Relaxed surfaces of Zr3Li2N4 (R-3m)

Miller indices refer to the conventional cell with roughly a = 6.5 Å, c = 8.1 Å. A slab's termination, or an adsorbate's site, needn't be the most stable one. Unless it was free, the lattice is the bulk crystal's, which may come from another functional.

A (10-11) slab (6 Li, 12 N and 9 Zr atoms), relaxed in r2SCAN with the first 9 atoms held:
27
Lattice="4.5975 0 0 -0.1754 4.5941 0 0 0 26.9646" pbc="T T F"
Li -0.001 4.427 12.091
N 1.948 0.338 12.578
Zr 1.86 2.635 12.578
N 4.159 2.635 12.578
Li 3.722 0.843 13.065
Zr 1.86 0.422 14.874
N 4.159 0.422 14.874
N 1.773 2.719 14.874
Zr 4.071 2.719 14.874
Li 0.372 4.067 6.801
N 2.004 0.26 8.013
N 4.239 2.582 8.013
Zr 2.081 2.422 8.092
Li 4.14 0.441 8.387
Zr 2.047 0.252 10.247
N 1.951 2.548 10.245
Zr 4.249 2.539 10.247
N 4.318 0.269 10.323
Li -0.17 4.589 16.659
N 1.749 0.52 17.213
Zr 1.681 2.808 17.177
N 3.969 2.827 17.213
Li 3.556 1.002 17.662
Zr 1.641 0.577 19.347
Zr 3.908 2.933 19.347
N 3.968 0.606 19.526
N 1.589 2.896 19.509

A (11-23) slab (10 Li, 20 N and 15 Zr atoms), relaxed in r2SCAN with the first 17 atoms held:
45
Lattice="4.5975 0 0 -0.1754 10.1207 0 0 0 24.7571" pbc="T T F"
Zr 2.036 3.128 11.005
N 4.334 3.128 11.005
N 1.948 8.189 11.005
Li 3.722 8.418 11.668
Zr 2.036 0.115 12.047
N 4.334 0.115 12.047
N 1.948 5.175 12.047
Zr 4.247 5.175 12.047
Li 0.174 1.933 12.426
N 1.948 2.162 13.089
Zr 1.86 7.222 13.089
N 4.159 7.222 13.089
Li 3.722 2.391 13.752
Zr 1.86 4.209 14.131
N 4.159 4.209 14.131
N 1.773 9.27 14.131
Zr 4.071 9.27 14.131
Li 4.374 2.598 6.047
Li 4.45 0.25 7.188
N 4.382 2.113 7.941
N 2.064 7.195 8.01
Zr 4.291 7.191 8.045
Zr 2.077 2.276 8.084
N 4.317 9.089 8.863
N 2.05 4.058 9.046
Li 4.362 3.97 9.118
Zr 2.028 9.103 9.054
N 4.331 6.137 9.81
Zr 4.373 1.096 9.947
Zr 2.044 5.988 9.874
N 2.081 1.121 9.957
Li 0.197 7.877 10.433
Li 4.133 6.33 15.097
N 4.192 1.237 15.221
N 1.847 6.168 15.152
Zr 1.865 1.189 15.364
N 4.088 8.289 16.027
N 1.862 3.321 16.146
Zr 4.174 3.361 16.078
Zr 1.771 8.357 16.153
Li 4.202 0.003 16.947
N 1.932 0.045 16.996
Zr 1.858 5.242 17.01
N 4.15 5.123 17.273
Li 4.118 7.066 17.641
